Relaxed structures: I4/mcm Mo2B(001) on Pnma YScO3(001)

3 cells of Mo2B(001) on 2 of YScO3(001), with [010] along [100]; the film is strained by +3.3% and −5.0% in the plane and +0.6% along its normal. The learned potential PET-MAD placed the film on the substrate, for up to three pairs of terminations. DFT then relaxed up to 6 Å on each side of the interface, with the rest of the substrate held and the rest of the film rigid, and the same atoms of each slab alone.

The strained slab of I4/mcm Mo2B(001) alone (30 B and 60 Mo atoms), relaxed in r2SCAN+rVV10:
90
Lattice="5.7148 0 0 0 15.7767 0 0 0 24" pbc="T T F"
B 3.228 1.484 6.896
B 0.37 4.114 6.897
B 3.228 6.743 6.896
B 0.37 9.373 6.897
B 3.228 12.002 6.896
B 0.37 14.632 6.897
Mo 1.34 0.622 7.619
Mo 5.116 2.348 7.619
Mo 2.257 3.251 7.618
Mo 4.198 4.978 7.619
Mo 1.34 5.881 7.619
Mo 5.116 7.606 7.619
Mo 2.257 8.509 7.618
Mo 4.198 10.237 7.619
Mo 1.34 11.139 7.619
Mo 5.116 12.865 7.619
Mo 2.257 13.768 7.618
Mo 4.198 15.495 7.619
B 3.228 1.485 8.791
B 0.37 4.114 8.794
B 3.228 6.744 8.791
B 0.37 9.373 8.794
B 3.228 12.002 8.791
B 0.37 14.632 8.794
Mo 5.081 0.587 9.986
Mo 1.375 2.382 9.986
Mo 4.231 3.216 9.986
Mo 2.225 5.012 9.986
Mo 5.081 5.846 9.986
Mo 1.375 7.641 9.986
Mo 4.231 8.475 9.986
Mo 2.225 10.271 9.986
Mo 5.081 11.105 9.986
Mo 1.375 12.899 9.986
Mo 4.231 13.734 9.986
Mo 2.225 15.53 9.986
B 3.229 1.484 11.229
B 0.37 4.115 11.22
B 3.229 6.743 11.229
B 0.37 9.374 11.22
B 3.229 12.002 11.229
B 0.37 14.633 11.22
Mo 1.344 0.608 12.378
Mo 5.113 2.364 12.38
Mo 2.252 3.235 12.379
Mo 4.2 4.99 12.38
Mo 1.344 5.867 12.378
Mo 5.113 7.623 12.38
Mo 2.252 8.494 12.379
Mo 4.2 10.249 12.38
Mo 1.344 11.126 12.378
Mo 5.113 12.882 12.38
Mo 2.252 13.753 12.379
Mo 4.2 15.508 12.38
B 3.229 1.485 13.537
B 3.229 6.744 13.537
B 3.229 12.002 13.537
B 0.37 4.114 13.553
B 0.37 9.373 13.553
B 0.37 14.632 13.553
Mo 5.093 0.588 14.776
Mo 1.357 2.38 14.776
Mo 4.209 3.215 14.776
Mo 2.243 5.016 14.776
Mo 5.093 5.847 14.776
Mo 1.357 7.639 14.776
Mo 4.209 8.474 14.776
Mo 2.243 10.275 14.776
Mo 5.093 11.106 14.776
Mo 1.357 12.898 14.776
Mo 4.209 13.733 14.776
Mo 2.243 15.534 14.776
B 3.225 1.484 16.12
B 0.371 4.115 16.071
B 3.225 6.742 16.12
B 0.371 9.374 16.071
B 3.225 12.001 16.12
B 0.371 14.633 16.071
Mo 1.308 0.593 17.073
Mo 5.137 2.387 17.074
Mo 2.259 3.225 17.076
Mo 4.184 4.996 17.072
Mo 1.308 5.851 17.073
Mo 5.137 7.646 17.074
Mo 2.259 8.484 17.076
Mo 4.184 10.255 17.072
Mo 1.308 11.11 17.073
Mo 5.137 12.905 17.074
Mo 2.259 13.743 17.076
Mo 4.184 15.514 17.072
